Relaxed crystal structures

Re2Si (Pnma), relaxed in r2SCAN:
{"group": "Pnma", "cell": {"a": 5.707, "b": 2.911, "c": 9.935}, "sites": [["Re", "4c", 0.8357, 0.25, 0.0646], ["Re", "4c", 0.8648, 0.25, 0.781], ["Si", "4c", 0.4104, 0.25, 0.1008]]}

Os2Si (Pnma), relaxed in r2SCAN:
{"group": "Pnma", "cell": {"a": 5.639, "b": 2.86, "c": 9.916}, "sites": [["Os", "4c", 0.8287, 0.25, 0.063], ["Os", "4c", 0.8651, 0.25, 0.7819], ["Si", "4c", 0.4088, 0.25, 0.1018]]}

Os2Si (C2/m), relaxed in r2SCAN:
{"group": "C2/m", "cell": {"a": 10.185, "b": 2.859, "c": 5.668, "beta": 104.66}, "sites": [["Os", "4i", 0.0309, 0, 0.2755], ["Os", "4i", 0.3103, 0, 0.3518], ["Si", "4i", 0.3535, 0, 0.9553]]}

Os2Si (Cmcm), relaxed in r2SCAN:
{"group": "Cmcm", "cell": {"a": 2.784, "b": 13.164, "c": 4.381}, "sites": [["Os", "4c", 0, 0.0558, 0.25], ["Os", "4c", 0, 0.3755, 0.25], ["Si", "4c", 0, 0.7173, 0.25]]}

Os2Si (C2/m), relaxed in r2SCAN:
{"group": "C2/m", "cell": {"a": 10.044, "b": 2.797, "c": 6.101, "beta": 107.26}, "sites": [["Os", "4i", 0.056, 0, 0.8233], ["Os", "4i", 0.3657, 0, 0.4995], ["Si", "4i", 0.3047, 0, 0.853]]}

Os2Si (Cmcm), relaxed in r2SCAN:
{"group": "Cmcm", "cell": {"a": 2.869, "b": 12.914, "c": 4.276}, "sites": [["Si", "4c", 0, 0.0725, 0.25], ["Os", "4c", 0, 0.4185, 0.25], ["Os", "4c", 0, 0.7248, 0.25]]}

Re2Si (Cmcm), relaxed in r2SCAN:
{"group": "Cmcm", "cell": {"a": 2.934, "b": 12.879, "c": 4.312}, "sites": [["Si", "4c", 0, 0.0722, 0.25], ["Re", "4c", 0, 0.4112, 0.25], ["Re", "4c", 0, 0.7323, 0.25]]}

Re2Si (C2/m), relaxed in r2SCAN:
{"group": "C2/m", "cell": {"a": 10.267, "b": 2.901, "c": 5.705, "beta": 103.48}, "sites": [["Re", "4i", 0.0298, 0, 0.2778], ["Re", "4i", 0.3139, 0, 0.3631], ["Si", "4i", 0.3501, 0, 0.9534]]}

Os2Si (P63/mmc), relaxed in r2SCAN:
{"group": "P6_3/mmc", "cell": {"a": 2.812, "c": 11.831}, "sites": [["Os", "4f", "1/3", "2/3", 0.5933], ["Si", "2c", "1/3", "2/3", 0.25]]}

Os2Si (Pbam), relaxed in r2SCAN:
{"group": "Pbam", "cell": {"a": 5.653, "b": 19.776, "c": 2.859}, "sites": [["Os", "4g", 0.2599, 0.0165, 0], ["Os", "4h", 0.5595, 0.0941, 0.5], ["Os", "4g", 0.2131, 0.156, 0], ["Os", "4h", 0.5233, 0.2348, 0.5], ["Si", "4h", 0.9783, 0.0741, 0.5], ["Si", "4g", 0.7959, 0.1763, 0]]}

Re2Si (Pbam), relaxed in r2SCAN:
{"group": "Pbam", "cell": {"a": 5.701, "b": 19.917, "c": 2.909}, "sites": [["Re", "4g", 0.2652, 0.0151, 0], ["Re", "4h", 0.5589, 0.0927, 0.5], ["Re", "4g", 0.2312, 0.157, 0], ["Re", "4h", 0.5286, 0.2349, 0.5], ["Si", "4h", 0.984, 0.0757, 0.5], ["Si", "4g", 0.8045, 0.176, 0]]}

Re2Si (Fddd), relaxed in r2SCAN:
{"group": "Fddd", "origin": 2, "cell": {"a": 4.82, "b": 8.312, "c": 16.307}, "sites": [["Re", "16f", 0.125, 0.3046, 0.125], ["Re", "16g", 0.125, 0.125, 0.5438], ["Si", "16g", 0.125, 0.125, 0.0035]]}
